Relaxed structures: I-42m Ag2BaGeS4(100) on F-43m BeTe(111)B

2 cells of Ag2BaGeS4(100) on 8 of BeTe(111)B, with [001] along [10-1]; the film is strained by +1.5% and −0.2% in the plane and −0.7% along its normal. The learned potential PET-MAD placed the film on the substrate, for up to three pairs of terminations. DFT then relaxed up to 6 Å on each side of the interface, with the rest of the substrate held and the rest of the film rigid, and the same atoms of each slab alone.

The interface (28 Ag, 14 Ba, 56 Be, 14 Ge, 56 S and 56 Te atoms), relaxed in r2SCAN+rVV10:
224
Lattice="7.983 0 0 0 13.827 0 0 0 60.48" pbc="T T F"
Te 0.004 0.136 7.618
Be 3.994 2.433 7.561
Te 1.883 3.387 7.616
Te 6.106 3.388 7.616
Be 2.116 5.693 7.561
Be 5.875 5.694 7.561
Te 3.995 7.049 7.618
Be 0.002 9.346 7.561
Te 2.115 10.302 7.616
Te 5.875 10.301 7.616
Be 1.883 12.607 7.561
Be 6.107 12.606 7.561
Te 0.005 6.91 7.676
Te 3.996 13.824 7.676
Be 2 3.457 10.074
Be 5.988 3.456 10.075
Be 3.995 6.91 10.075
Be 1.997 10.369 10.075
Be 5.992 10.371 10.074
Be 0.004 13.823 10.075
Be 3.995 -0.001 10.174
Be 0.004 6.913 10.174
Te 1.993 1.155 10.935
Te 5.999 1.155 10.936
Te 0.003 4.599 10.936
Te 3.996 4.608 10.928
Te 2.007 8.068 10.936
Te 5.984 8.069 10.935
Te 0.004 11.521 10.928
Te 3.994 11.513 10.936
Be 1.996 1.152 13.364
Be 5.987 1.152 13.364
Be 0 4.609 13.364
Be 3.991 4.609 13.364
Be 1.996 8.066 13.364
Be 5.987 8.066 13.364
Be 0 11.522 13.364
Be 3.991 11.522 13.364
Te 0 2.304 14.179
Te 3.991 2.304 14.179
Te 1.996 5.761 14.179
Te 5.987 5.761 14.179
Te 0 9.218 14.179
Te 3.991 9.218 14.179
Te 1.996 12.675 14.179
Te 5.987 12.675 14.179
Be 0 2.304 16.623
Be 3.991 2.304 16.623
Be 1.996 5.761 16.623
Be 5.987 5.761 16.623
Be 0 9.218 16.623
Be 3.991 9.218 16.623
Be 1.996 12.675 16.623
Be 5.987 12.675 16.623
Te 0 0 17.438
Te 3.991 0 17.438
Te 1.996 3.457 17.438
Te 5.987 3.457 17.438
Te 0 6.913 17.438
Te 3.991 6.913 17.438
Te 1.996 10.37 17.438
Te 5.987 10.37 17.438
Be 0 0 19.882
Be 3.991 0 19.882
Be 1.996 3.457 19.882
Be 5.987 3.457 19.882
Be 0 6.913 19.882
Be 3.991 6.913 19.882
Be 1.996 10.37 19.882
Be 5.987 10.37 19.882
Te 1.996 1.152 20.697
Te 5.987 1.152 20.697
Te 0 4.609 20.697
Te 3.991 4.609 20.697
Te 1.996 8.066 20.697
Te 5.987 8.066 20.697
Te 0 11.522 20.697
Te 3.991 11.522 20.697
Be 1.996 1.152 23.141
Be 5.987 1.152 23.141
Be 0 4.609 23.141
Be 3.991 4.609 23.141
Be 1.996 8.066 23.141
Be 5.987 8.066 23.141
Be 0 11.522 23.141
Be 3.991 11.522 23.141
Te 0.013 2.3 23.915
Te 0.025 9.209 23.934
Te 3.972 9.2 23.937
Te 5.987 12.701 23.938
Te 3.98 2.297 23.986
Te 1.99 5.761 23.995
Te 5.989 5.781 23.952
Te 1.992 12.669 23.985
Be -0.001 2.253 26.305
Be 3.969 2.084 26.421
Be 5.95 5.849 26.391
Be 3.901 9.12 26.377
Be 0.108 9.233 26.365
Be 2.038 12.614 26.448
Be 5.961 12.78 26.379
Be 2.024 5.814 26.458
Te 5.966 10.38 26.876
Te 5.949 3.474 27.076
Te 0.023 0.005 27.262
Te 1.995 3.462 27.333
Te 7.98 6.958 27.302
Te 3.986 6.882 27.386
Te 2.034 10.341 27.368
Te 3.971 13.738 27.386
Be 7.827 3.566 28.449
Be 6.38 10.034 29.063
Ag 7.465 0.019 29.955
Ag 7.68 7 30.05
S 5.227 1.578 30.068
S 5.244 8.72 30.159
S 7.602 11.148 30.204
S 7.83 4.299 30.293
Ba 2.415 9.898 31.103
Ba 2.524 2.858 31.187
Ag 5.066 6.402 31.225
Ge 6.465 2.854 31.38
Ag 5.036 13.33 31.416
Ge 6.495 9.862 31.661
S 7.848 1.449 32.401
S 7.87 8.312 32.42
S 5.154 4.267 32.521
S 5.101 11.198 32.721
S 1.24 5.038 33.343
S 3.72 7.664 33.304
S 1.235 11.948 33.344
S 3.719 0.774 33.391
Ag 0.92 2.899 34.613
Ge 2.485 6.337 34.612
Ge 2.479 13.249 34.639
Ag 4.108 2.895 34.694
Ba 6.514 6.346 34.671
Ag 4.065 9.731 34.744
Ag 0.999 9.847 34.687
Ba 6.534 13.325 34.701
S 1.258 0.756 35.944
S 3.759 5.075 35.943
S 1.258 7.67 35.944
S 3.759 11.989 35.943
S 5.264 1.591 36.752
S 7.733 4.239 36.75
S 5.264 8.505 36.752
S 7.733 11.153 36.75
Ba 2.506 2.916 38.03
Ge 6.499 2.916 38.033
Ag 0.534 6.378 38.049
Ba 2.506 9.829 38.03
Ge 6.499 9.829 38.033
Ag 0.534 13.291 38.049
Ag 4.488 6.371 38.051
Ag 4.488 13.285 38.051
S 7.751 1.618 39.325
S 5.249 4.213 39.326
S 7.751 8.532 39.325
S 5.249 11.127 39.326
S 3.742 0.783 40.132
S 1.273 5.048 40.134
S 3.742 7.696 40.132
S 1.273 11.962 40.134
Ag 0.496 2.914 41.433
Ag 4.526 2.921 41.431
Ge 2.508 6.372 41.416
Ba 6.498 6.373 41.412
Ag 0.496 9.828 41.433
Ag 4.526 9.834 41.431
Ge 2.508 13.286 41.416
Ba 6.498 13.286 41.412
S 1.258 0.756 42.708
S 3.759 5.075 42.707
S 1.258 7.67 42.708
S 3.759 11.989 42.707
S 5.264 1.591 43.516
S 7.733 4.239 43.514
S 5.264 8.505 43.516
S 7.733 11.153 43.514
Ba 2.506 2.916 44.794
Ge 6.499 2.916 44.798
Ag 0.534 6.378 44.813
Ag 4.488 6.371 44.815
Ba 2.506 9.829 44.794
Ge 6.499 9.829 44.798
Ag 0.534 13.291 44.813
Ag 4.488 13.285 44.815
S 7.751 1.618 46.089
S 5.249 4.213 46.09
S 7.751 8.532 46.089
S 5.249 11.127 46.09
S 3.742 0.783 46.897
S 1.273 5.048 46.898
S 3.742 7.696 46.897
S 1.273 11.962 46.898
Ba 6.498 6.374 48.127
Ba 6.498 13.287 48.127
Ag 4.472 2.882 48.246
Ag 0.543 2.957 48.246
Ge 2.507 6.373 48.183
Ag 4.472 9.796 48.246
Ag 0.543 9.87 48.246
Ge 2.507 13.286 48.183
S 1.254 0.783 49.442
S 3.758 5.05 49.445
S 1.254 7.697 49.442
S 3.758 11.963 49.445
S 5.269 1.534 50.411
S 7.722 4.296 50.414
S 5.269 8.447 50.411
S 7.722 11.21 50.414
Ba 2.5 2.909 51.484
Ag 5.078 6.203 51.51
Ag 7.921 6.543 51.508
Ba 2.5 9.822 51.484
Ag 5.078 13.116 51.51
Ag 7.921 13.457 51.508
Ge 6.493 2.917 51.738
Ge 6.493 9.831 51.738
S 7.876 1.665 52.915
S 5.107 4.169 52.914
S 7.876 8.578 52.915
S 5.107 11.082 52.914

The strained slab of I-42m Ag2BaGeS4(100) alone (28 Ag, 14 Ba, 14 Ge and 56 S atoms), relaxed in r2SCAN+rVV10:
112
Lattice="7.983 0 0 0 13.827 0 0 0 36" pbc="T T F"
S 5.129 1.656 6.502
S 7.876 4.172 6.501
S 5.13 8.57 6.502
S 7.878 11.086 6.501
Ge 6.502 2.915 7.681
Ge 6.503 9.829 7.681
Ba 2.511 2.913 7.9
Ag 7.914 6.204 7.91
Ag 5.087 6.538 7.911
Ba 2.511 9.827 7.9
Ag 7.914 13.118 7.91
Ag 5.086 13.451 7.911
S 7.746 1.533 8.999
S 5.257 4.295 8.998
S 7.746 8.447 8.999
S 5.257 11.208 8.998
S 3.755 0.791 9.976
S 1.268 5.036 9.976
S 3.755 7.704 9.976
S 1.268 11.95 9.976
Ag 0.651 2.876 11.202
Ag 4.367 2.949 11.203
Ge 2.513 6.369 11.235
Ag 0.65 9.79 11.202
Ag 4.364 9.862 11.204
Ge 2.513 13.282 11.235
Ba 6.504 6.37 11.281
Ba 6.504 13.283 11.281
S 1.262 0.753 12.525
S 3.764 5.071 12.524
S 1.262 7.666 12.525
S 3.764 11.985 12.524
S 5.269 1.588 13.333
S 7.738 4.236 13.332
S 5.269 8.501 13.333
S 7.738 11.149 13.332
Ba 2.511 2.912 14.611
Ge 6.504 2.912 14.615
Ag 0.539 6.374 14.631
Ag 4.492 6.368 14.632
Ba 2.511 9.826 14.611
Ge 6.504 9.825 14.615
Ag 0.539 13.288 14.631
Ag 4.492 13.281 14.632
S 7.756 1.615 15.907
S 5.254 4.21 15.907
S 7.756 8.528 15.907
S 5.254 11.123 15.907
S 3.747 0.779 16.714
S 1.278 5.045 16.715
S 3.747 7.693 16.714
S 1.278 11.958 16.715
Ag 0.501 2.911 18.014
Ag 4.531 2.917 18.013
Ge 2.512 6.369 17.997
Ba 6.502 6.369 17.993
Ag 0.501 9.824 18.014
Ag 4.531 9.831 18.013
Ge 2.512 13.282 17.997
Ba 6.502 13.283 17.993
S 1.262 0.753 19.289
S 3.764 5.071 19.289
S 1.262 7.666 19.289
S 3.764 11.985 19.289
S 5.269 1.588 20.098
S 7.738 4.236 20.096
S 5.269 8.501 20.098
S 7.738 11.149 20.096
Ba 2.511 2.912 21.375
Ge 6.504 2.912 21.379
Ag 0.539 6.374 21.395
Ag 4.492 6.368 21.396
Ba 2.511 9.826 21.375
Ge 6.504 9.825 21.379
Ag 0.539 13.288 21.395
Ag 4.492 13.281 21.396
S 7.756 1.615 22.671
S 5.254 4.21 22.672
S 7.756 8.528 22.671
S 5.254 11.123 22.672
S 3.747 0.779 23.478
S 1.278 5.045 23.48
S 3.747 7.693 23.478
S 1.278 11.958 23.48
Ba 6.502 6.37 24.708
Ba 6.502 13.283 24.708
Ag 4.477 2.879 24.828
Ag 0.547 2.953 24.827
Ge 2.512 6.369 24.765
Ag 4.477 9.792 24.828
Ag 0.547 9.867 24.827
Ge 2.512 13.282 24.765
S 1.259 0.78 26.023
S 3.763 5.046 26.026
S 1.259 7.693 26.023
S 3.763 11.959 26.026
S 5.274 1.53 26.993
S 7.727 4.293 26.995
S 5.274 8.444 26.993
S 7.727 11.206 26.995
Ba 2.505 2.905 28.065
Ag 5.083 6.199 28.091
Ag 7.926 6.539 28.089
Ba 2.505 9.819 28.065
Ag 5.083 13.113 28.091
Ag 7.926 13.453 28.089
Ge 6.497 2.913 28.32
Ge 6.497 9.827 28.32
S 7.881 1.661 29.496
S 5.112 4.165 29.496
S 7.881 8.575 29.496
S 5.112 11.079 29.496

The interface (28 Ag, 14 Ba, 56 Be, 14 Ge, 56 S and 56 Te atoms), relaxed in r2SCAN+rVV10:
224
Lattice="7.983 0 0 0 13.827 0 0 0 64" pbc="T T F"
Te 5.963 3.17 7.663
Te 1.972 10.083 7.663
Be 5.987 3.401 9.872
Be 1.995 10.315 9.872
Be 1.998 3.535 10.71
Be 0.058 6.884 10.728
Be 3.943 6.885 10.726
Be 5.989 10.448 10.71
Be 4.049 13.798 10.728
Be 7.935 13.798 10.726
Te 2.001 1.167 10.912
Te 5.992 8.081 10.912
Te 5.992 1.202 11.04
Te 4.057 4.577 10.978
Te 7.923 4.577 10.971
Te 2.001 8.116 11.04
Te 0.065 11.491 10.978
Te 3.931 11.49 10.971
Be 1.995 1.154 13.503
Be 5.987 1.15 13.514
Be 3.993 4.609 13.486
Be 7.981 4.609 13.483
Be 1.995 8.064 13.514
Be 5.987 8.068 13.503
Be 0.002 11.523 13.486
Be 3.989 11.523 13.483
Te 0 2.304 14.276
Te 3.991 2.304 14.276
Te 1.996 5.761 14.276
Te 5.987 5.761 14.276
Te 0 9.218 14.276
Te 3.991 9.218 14.276
Te 1.996 12.675 14.276
Te 5.987 12.675 14.276
Be 0 2.304 16.72
Be 3.991 2.304 16.72
Be 1.996 5.761 16.72
Be 5.987 5.761 16.72
Be 0 9.218 16.72
Be 3.991 9.218 16.72
Be 1.996 12.675 16.72
Be 5.987 12.675 16.72
Te 0 0 17.535
Te 3.991 0 17.535
Te 1.996 3.457 17.535
Te 5.987 3.457 17.535
Te 0 6.913 17.535
Te 3.991 6.913 17.535
Te 1.996 10.37 17.535
Te 5.987 10.37 17.535
Be 0 0 19.98
Be 3.991 0 19.98
Be 1.996 3.457 19.98
Be 5.987 3.457 19.98
Be 0 6.913 19.98
Be 3.991 6.913 19.98
Be 1.996 10.37 19.98
Be 5.987 10.37 19.98
Te 1.996 1.152 20.794
Te 5.987 1.152 20.794
Te 0 4.609 20.794
Te 3.991 4.609 20.794
Te 1.996 8.066 20.794
Te 5.987 8.066 20.794
Te 0 11.522 20.794
Te 3.991 11.522 20.794
Be 1.996 1.152 23.238
Be 5.987 1.152 23.238
Be 0 4.609 23.238
Be 3.991 4.609 23.238
Be 1.996 8.066 23.238
Be 5.987 8.066 23.238
Be 0 11.522 23.238
Be 3.991 11.522 23.238
Te 0 2.304 24.053
Te 3.991 2.304 24.053
Te 1.996 5.761 24.053
Te 5.987 5.761 24.053
Te 0 9.218 24.053
Te 3.991 9.218 24.053
Te 1.996 12.675 24.053
Te 5.987 12.675 24.053
Be 0.015 2.292 26.491
Be 3.989 2.309 26.491
Be 2.008 5.779 26.508
Be 5.969 5.778 26.511
Be 3.974 9.197 26.493
Be 7.976 9.22 26.495
Be 1.958 12.687 26.492
Be 5.996 12.695 26.499
Te 7.975 0.021 27.281
Te 1.989 3.479 27.333
Te 6.015 3.459 27.297
Te 3.985 6.918 27.301
Te 7.98 6.906 27.348
Te 2.002 10.387 27.311
Te 5.95 10.381 27.284
Te 3.967 13.811 27.295
Be 3.921 0.53 29.633
Be 5.562 3.15 29.635
Be 6.423 10.12 29.616
Be 7.962 0.029 29.696
Be 2.48 3.197 29.692
Be 3.98 6.943 29.726
Be 0.003 7.485 29.709
Be 1.506 10.125 29.66
Te 7.93 11.606 30.615
Te 5.956 1.076 30.688
Te 1.931 1.164 30.741
Te 4.081 4.645 30.678
Te 2.037 8.095 30.746
Te 5.921 8.077 30.714
S 7.353 2.892 33.341
S 1.968 5.462 33.398
S 2.208 12.261 33.391
S 7.436 9.706 33.482
Ag 2.168 0.568 34.642
Ge 0.685 4.14 34.604
Ba 4.669 4.136 34.609
Ge 0.822 11.027 34.608
Ag 7.305 0.813 34.672
Ag 2.136 7.518 34.716
Ag 7.281 7.648 34.795
Ba 4.805 11.036 34.764
S 1.999 2.748 35.821
S 7.523 12.45 35.829
S 7.375 5.455 35.909
S 2.079 9.682 35.912
S 5.958 1.996 36.774
S 3.505 6.259 36.793
S 5.992 8.924 36.837
S 3.489 13.181 36.797
Ba 0.747 0.693 38.111
Ge 4.735 0.672 38.064
Ag 3.12 4.122 38.07
Ag 6.364 4.119 38.091
Ba 0.75 7.573 38.133
Ge 4.734 7.587 38.081
Ag 3.035 11.056 38.101
Ag 6.47 11.071 38.083
S 3.487 1.974 39.37
S 5.989 6.292 39.37
S 3.487 8.887 39.37
S 5.989 13.206 39.37
S 7.493 2.809 40.178
S 1.98 5.457 40.177
S 7.493 9.722 40.178
S 1.98 12.37 40.177
Ag 2.763 0.681 41.476
Ag 6.717 0.675 41.477
Ge 0.746 4.133 41.46
Ba 4.735 4.133 41.456
Ag 2.763 7.595 41.476
Ag 6.717 7.588 41.477
Ge 0.746 11.046 41.46
Ba 4.735 11.047 41.456
S 1.997 2.836 42.752
S 7.478 5.43 42.753
S 1.997 9.749 42.752
S 7.478 12.344 42.753
S 5.971 2 43.559
S 3.502 6.265 43.56
S 5.971 8.914 43.559
S 3.502 13.179 43.56
Ba 0.744 0.676 44.839
Ge 4.737 0.676 44.842
Ba 0.744 7.59 44.839
Ge 4.737 7.589 44.842
Ag 2.725 4.132 44.859
Ag 6.755 4.138 44.858
Ag 2.725 11.045 44.859
Ag 6.755 11.052 44.858
S 3.487 1.974 46.135
S 5.989 6.292 46.134
S 3.487 8.887 46.135
S 5.989 13.206 46.134
S 7.493 2.809 46.943
S 1.98 5.457 46.941
S 7.493 9.722 46.943
S 1.98 12.37 46.941
Ag 2.763 0.681 48.24
Ag 6.717 0.675 48.242
Ge 0.746 4.133 48.224
Ba 4.735 4.133 48.221
Ag 2.763 7.595 48.24
Ag 6.717 7.588 48.242
Ge 0.746 11.046 48.224
Ba 4.735 11.047 48.221
S 1.997 2.836 49.516
S 7.478 5.43 49.517
S 1.997 9.749 49.516
S 7.478 12.344 49.517
S 5.971 2 50.323
S 3.502 6.265 50.325
S 5.971 8.914 50.323
S 3.502 13.179 50.325
Ba 0.744 0.677 51.553
Ge 4.736 0.676 51.61
Ba 0.744 7.591 51.553
Ge 4.736 7.59 51.61
Ag 6.701 4.1 51.673
Ag 2.772 4.174 51.672
Ag 6.701 11.013 51.673
Ag 2.772 11.088 51.672
S 3.483 2.001 52.869
S 5.987 6.267 52.872
S 3.483 8.914 52.869
S 5.987 13.18 52.872
S 7.498 2.751 53.838
S 1.968 5.513 53.84
S 7.498 9.664 53.838
S 1.968 12.427 53.84
Ag 7.307 0.507 54.937
Ag 2.167 0.847 54.934
Ba 4.729 4.126 54.911
Ag 7.307 7.42 54.937
Ag 2.167 7.76 54.934
Ba 4.729 11.039 54.911
Ge 0.739 4.134 55.165
Ge 0.739 11.048 55.165
S 2.122 2.882 56.341
S 7.336 5.386 56.341
S 2.122 9.796 56.341
S 7.336 12.299 56.341
